Relaxed structures from a DFT study of one Mo atom on free-standing pristine hexagonal bilayer SiO2

They can include metastable forms and reference structures, such as a clean host or a free molecule. Learned potentials proposed many of the starting structures, and made any amorphous part.

A slab (1 Mo, 56 O and 28 Si atoms, net moment 4 μB), relaxed in r2SCAN+rVV10:
85
Lattice="13.1546 4.5569 0 -10.5236 9.1137 0 0 0 18" pbc="T T F"
O -1.324 2.291 5.591
O 1.307 2.266 5.591
O 3.938 2.292 5.591
O -5.248 4.557 5.592
O 0.013 4.557 5.591
O 5.276 4.557 5.592
O 10.537 4.557 5.591
O -6.585 6.823 5.591
O -3.955 6.848 5.592
O -1.324 6.823 5.592
O 1.307 6.848 5.592
O 3.938 6.823 5.592
O 6.569 6.848 5.592
O 9.2 6.823 5.591
O -7.879 9.114 5.591
O -2.617 9.114 5.592
O 2.644 9.114 5.591
O -3.955 11.38 5.592
O -1.324 11.405 5.591
O 1.307 11.38 5.591
O 3.938 11.405 5.591
Si 2.63 1.519 6.127
Si -0.001 3.038 6.127
Si 5.261 3.038 6.128
Si -5.263 6.076 6.128
Si -0.001 6.076 6.128
Si 5.261 6.076 6.129
Si 10.522 6.076 6.127
Si -7.894 7.595 6.127
Si -2.632 7.595 6.129
Si 2.63 7.595 6.128
Si 7.891 7.595 6.128
Si -2.632 10.633 6.128
Si 2.63 10.633 6.127
Si -0.001 12.152 6.127
O 2.63 1.519 7.739
O -0.001 3.038 7.739
O 5.26 3.038 7.74
O -5.263 6.076 7.74
O -0.001 6.076 7.74
O 5.261 6.076 7.74
O 10.522 6.076 7.739
O -7.894 7.595 7.739
O -2.632 7.595 7.74
O 2.63 7.595 7.74
O 7.892 7.595 7.74
O -2.632 10.633 7.74
O 2.63 10.633 7.739
O -0.001 12.152 7.739
Si 2.631 1.52 9.35
Si -0.001 3.04 9.35
Si 5.261 3.039 9.352
Si -5.262 6.076 9.352
Si -0.001 6.077 9.352
Si 5.261 6.076 9.352
Si 10.521 6.077 9.35
Si -7.892 7.594 9.35
Si -2.632 7.595 9.352
Si 2.63 7.594 9.352
Si 7.891 7.595 9.352
Si -2.633 10.632 9.352
Si 2.63 10.631 9.35
Si -0.003 12.151 9.35
O -1.312 2.271 9.887
O 1.319 2.287 9.887
O 3.95 2.271 9.888
O 6.581 2.287 9.888
O -0.011 4.557 9.888
O 5.252 4.557 9.888
O 10.512 4.557 9.887
O -6.573 6.844 9.888
O -3.942 6.827 9.888
O -1.312 6.844 9.888
O 1.319 6.827 9.888
O 3.95 6.843 9.888
O 6.581 6.828 9.888
O 9.211 6.844 9.888
O -7.902 9.114 9.887
O -2.642 9.114 9.888
O 2.621 9.114 9.888
O 7.882 9.114 9.888
O -1.312 11.384 9.888
O 1.319 11.4 9.887
O 3.95 11.384 9.887
Mo 2.634 13.663 12.409

A slab (1 Mo, 56 O and 28 Si atoms, net moment 4 μB), relaxed in r2SCAN+rVV10:
85
Lattice="13.1546 4.5569 0 -10.5236 9.1137 0 0 0 18" pbc="T T F"
O -1.351 2.266 5.593
O 1.281 2.256 5.592
O 3.912 2.266 5.593
O -0.026 4.539 5.593
O 5.236 4.539 5.593
O 10.498 4.539 5.593
O -6.612 6.812 5.593
O -3.981 6.823 5.593
O -1.351 6.812 5.593
O 1.28 6.823 5.593
O 3.911 6.813 5.593
O 6.542 6.823 5.593
O 9.173 6.812 5.593
O -7.919 9.096 5.593
O -2.657 9.096 5.593
O 2.605 9.096 5.593
O 7.867 9.096 5.594
O -3.981 11.369 5.593
O -1.35 11.38 5.593
O 1.281 11.369 5.594
O 3.912 11.379 5.593
Si 2.599 1.501 6.129
Si -0.032 3.02 6.129
Si 5.23 3.02 6.129
Si -5.294 6.058 6.13
Si -0.032 6.058 6.129
Si 5.23 6.058 6.129
Si 10.492 6.058 6.13
Si -7.925 7.577 6.13
Si -2.663 7.577 6.13
Si 2.599 7.577 6.129
Si 7.861 7.577 6.13
Si -2.663 10.615 6.13
Si 2.599 10.615 6.13
Si -0.032 12.134 6.13
O 2.599 1.501 7.741
O -0.032 3.02 7.74
O 5.23 3.02 7.741
O -5.294 6.058 7.742
O -0.032 6.058 7.741
O 5.23 6.058 7.741
O 10.492 6.058 7.741
O -7.925 7.577 7.742
O -2.663 7.577 7.742
O 2.599 7.577 7.741
O 7.86 7.577 7.742
O -2.663 10.615 7.742
O 2.599 10.614 7.742
O -0.032 12.134 7.742
Si 2.599 1.499 9.352
Si -0.033 3.019 9.352
Si 5.232 3.019 9.352
Si -5.294 6.058 9.353
Si -0.034 6.059 9.352
Si 5.231 6.059 9.352
Si 10.491 6.058 9.353
Si -7.925 7.576 9.353
Si -2.664 7.577 9.353
Si 2.599 7.579 9.352
Si 7.861 7.578 9.353
Si -2.662 10.615 9.353
Si 2.599 10.616 9.353
Si -0.032 12.134 9.353
O -1.347 2.259 9.889
O 1.284 2.261 9.888
O 3.916 2.259 9.889
O -0.034 4.539 9.888
O 5.23 4.539 9.889
O 10.49 4.539 9.89
O -6.609 6.818 9.89
O -3.978 6.817 9.89
O -1.348 6.818 9.89
O 1.283 6.817 9.889
O 3.915 6.819 9.889
O 6.546 6.817 9.89
O 9.177 6.818 9.889
O -7.925 9.096 9.889
O -2.664 9.096 9.89
O 2.598 9.097 9.89
O 7.86 9.096 9.89
O -3.977 11.375 9.89
O -1.346 11.373 9.89
O 1.284 11.376 9.89
O 3.915 11.373 9.89
Mo 2.59 4.542 12.408

A slab (1 Mo, 56 O and 28 Si atoms, net moment 4 μB), relaxed in r2SCAN+rVV10:
85
Lattice="13.1546 4.5569 0 -10.5236 9.1137 0 0 0 18" pbc="T T F"
O 3.946 2.279 6.829
O -0.025 4.566 6.829
O -6.571 6.846 6.829
O 9.194 6.844 6.829
O 2.617 9.106 6.829
O -1.324 11.374 6.829
O -1.332 2.285 6.861
O 1.318 2.305 6.862
O 6.573 2.289 6.856
O 5.25 4.559 6.852
O 10.486 4.554 6.862
O -3.944 6.818 6.852
O 1.312 6.826 6.856
O 3.94 6.837 6.852
O 6.568 6.833 6.852
O -1.315 6.855 6.852
O -7.894 9.117 6.861
O -2.661 9.113 6.852
O 7.872 9.114 6.856
O 1.305 11.384 6.861
O 3.954 11.369 6.862
Si 2.634 1.53 7.386
Si 5.253 3.04 7.387
Si -0.013 3.055 7.386
Si -5.269 6.076 7.387
Si -0.01 6.078 7.387
Si 5.253 6.076 7.389
Si 10.499 6.081 7.386
Si -7.886 7.59 7.386
Si -2.64 7.595 7.389
Si 2.624 7.594 7.387
Si 7.881 7.594 7.387
Si -2.641 10.631 7.387
Si 2.625 10.617 7.386
Si -0.021 12.141 7.386
O 2.688 1.561 9
O 5.243 3.037 9
O -0.014 3.117 9
Mo 13.146 4.557 9.002
O -5.276 6.083 9
O -0.013 6.068 9
O 5.253 6.076 9
O 10.446 6.112 9
O -7.832 7.56 9
O -2.64 7.595 9
O 2.626 7.604 9
O 7.889 7.587 9
O -2.632 10.634 9
O 2.625 10.555 9
O -0.075 12.109 9
Si 2.634 1.53 10.614
Si 5.253 3.04 10.613
Si -0.013 3.055 10.614
Si -5.269 6.076 10.613
Si -0.01 6.078 10.613
Si 5.253 6.076 10.611
Si 10.499 6.081 10.614
Si -7.886 7.59 10.614
Si -2.64 7.595 10.611
Si 2.624 7.594 10.613
Si 7.882 7.594 10.613
Si -2.641 10.631 10.613
Si 2.625 10.617 10.614
Si -0.021 12.141 10.614
O -1.331 2.284 11.139
O 1.319 2.307 11.138
O 6.574 2.29 11.144
O 5.249 4.559 11.148
O 10.484 4.554 11.138
O -3.943 6.816 11.148
O 1.313 6.825 11.144
O 3.941 6.839 11.148
O 6.569 6.831 11.148
O -1.314 6.856 11.148
O -7.894 9.117 11.139
O -2.663 9.113 11.148
O 7.871 9.114 11.144
O 1.305 11.385 11.139
O 3.955 11.368 11.138
O 3.947 2.277 11.171
O -0.027 4.566 11.171
O -6.57 6.847 11.171
O 9.195 6.845 11.171
O 2.616 9.106 11.171
O -1.323 11.373 11.171

A slab (1 Mo, 56 O and 28 Si atoms, net moment 2 μB), relaxed in r2SCAN+rVV10:
85
Lattice="13.1546 4.5569 0 -10.5236 9.1137 0 0 0 18" pbc="T T F"
O 10.303 4.582 6.695
O 1.195 11.146 6.705
O -1.28 2.253 6.784
O 1.354 2.325 6.841
O 3.981 2.272 6.843
O -5.268 4.596 6.796
O 0.001 4.572 6.843
O -6.606 6.84 6.843
O 3.97 6.787 6.805
O 6.614 6.818 6.804
O 1.306 6.872 6.808
O -7.888 9.13 6.839
O 3.905 11.439 6.787
O 5.312 4.537 6.864
O -1.335 6.824 6.857
O -3.968 6.898 6.858
O -2.566 9.142 6.898
O -3.908 11.375 6.895
O -1.27 11.447 6.93
O 9.273 6.954 7.071
O 2.77 9.096 7.071
Si 10.561 6.035 7.32
Si 2.592 10.667 7.327
Si 2.653 1.536 7.377
Si 0.012 3.046 7.358
Si 5.299 3.017 7.401
Si -5.272 6.106 7.372
Si 0.001 6.096 7.374
Si 5.299 6.06 7.371
Si 2.663 7.524 7.391
Si -7.92 7.61 7.36
Si -2.629 7.623 7.401
Si 7.862 7.655 7.386
Si -2.556 10.669 7.442
Si 0.121 12.22 7.421
Mo 2.013 13.306 8.863
O 2.659 1.535 8.988
O -0.037 3.046 8.974
O 5.248 3.03 9.014
O 10.859 5.821 8.951
O -5.271 6.065 8.988
O 0.023 6.101 8.99
O 5.289 6.098 8.989
O 2.641 7.338 8.983
O -7.933 7.565 8.977
O -2.638 7.579 9.014
O 7.682 7.729 8.978
O 2.563 11.029 8.958
O -2.648 10.622 9.063
O -0.21 12.035 9.087
Si 2.617 1.514 10.596
Si -0.009 3.037 10.588
Si 5.23 3.033 10.622
Si 10.572 6.014 10.57
Si -5.274 6.059 10.601
Si 0.004 6.084 10.603
Si 5.271 6.078 10.605
Si 2.638 7.546 10.57
Si -7.911 7.587 10.591
Si -2.646 7.58 10.622
Si 7.855 7.611 10.564
Si 2.588 10.698 10.578
Si -2.68 10.611 10.668
Si -0.104 12.096 10.689
O 9.226 6.821 10.868
O 2.626 9.128 10.882
O -1.331 2.286 11.148
O 1.29 2.259 11.125
O 0.008 4.556 11.123
O 5.234 4.561 11.14
O -6.608 6.802 11.123
O -1.319 6.825 11.148
O -7.879 9.104 11.126
O 3.904 2.297 11.164
O 10.468 4.531 11.197
O -3.962 6.812 11.15
O 1.314 6.848 11.171
O 6.605 6.796 11.168
O 3.977 6.875 11.163
O -2.673 9.085 11.189
O 7.904 9.102 11.169
O 1.244 11.336 11.202
O -4.005 11.368 11.19
O 3.917 11.4 11.154
O -1.397 11.365 11.305

A slab (56 O and 28 Si atoms), relaxed in r2SCAN+rVV10:
84
Lattice="13.1546 4.5569 0 -10.5236 9.1137 0 0 0 18" pbc="T T F"
O -1.324 2.291 6.852
O 1.307 2.266 6.852
O 3.938 2.291 6.852
O -5.249 4.557 6.853
O 0.013 4.557 6.852
O 5.275 4.557 6.853
O 10.537 4.557 6.852
O -6.585 6.824 6.852
O -3.954 6.848 6.853
O -1.324 6.824 6.853
O 1.307 6.848 6.853
O 3.938 6.823 6.853
O 6.569 6.848 6.853
O 9.2 6.823 6.852
O -7.88 9.114 6.852
O -2.618 9.114 6.853
O 2.644 9.114 6.852
O -3.955 11.38 6.853
O -1.324 11.404 6.852
O 1.308 11.38 6.852
O 3.938 11.405 6.852
Si 2.63 1.519 7.388
Si -0.001 3.038 7.388
Si 5.261 3.038 7.389
Si -5.263 6.076 7.389
Si -0.001 6.076 7.389
Si 5.261 6.076 7.389
Si 10.522 6.076 7.388
Si -7.894 7.595 7.388
Si -2.632 7.595 7.389
Si 2.63 7.595 7.389
Si 7.892 7.595 7.389
Si -2.632 10.633 7.389
Si 2.63 10.633 7.388
Si -0.001 12.152 7.388
O 2.63 1.52 8.999
O -0.002 3.039 8.999
O 5.261 3.038 9
O -5.262 6.076 9
O -0.001 6.077 9
O 5.261 6.076 9
O 10.522 6.076 9
O -7.893 7.595 8.999
O -2.632 7.595 9
O 2.63 7.595 9
O 7.891 7.595 9
O -2.632 10.633 9
O 2.63 10.633 9
O -0.001 12.151 9
Si 2.63 1.52 10.611
Si -0.002 3.038 10.611
Si 5.261 3.038 10.612
Si -5.263 6.076 10.612
Si -0.001 6.076 10.611
Si 5.261 6.076 10.612
Si 10.522 6.076 10.611
Si -7.894 7.595 10.611
Si -2.632 7.595 10.612
Si 2.63 7.595 10.612
Si 7.892 7.595 10.612
Si -2.632 10.633 10.612
Si 2.63 10.633 10.611
Si -0.001 12.152 10.611
O -1.313 2.271 11.147
O 1.319 2.288 11.147
O 3.949 2.272 11.148
O 6.581 2.286 11.148
O -0.011 4.557 11.148
O 5.253 4.557 11.148
O 10.512 4.557 11.147
O -6.573 6.844 11.148
O -3.942 6.826 11.148
O -1.311 6.845 11.148
O 1.319 6.827 11.148
O 3.949 6.842 11.148
O 6.58 6.829 11.148
O 9.211 6.843 11.148
O -7.902 9.114 11.147
O -2.643 9.114 11.148
O 2.621 9.114 11.148
O 7.882 9.114 11.148
O -1.312 11.384 11.148
O 1.319 11.399 11.147
O 3.951 11.384 11.147
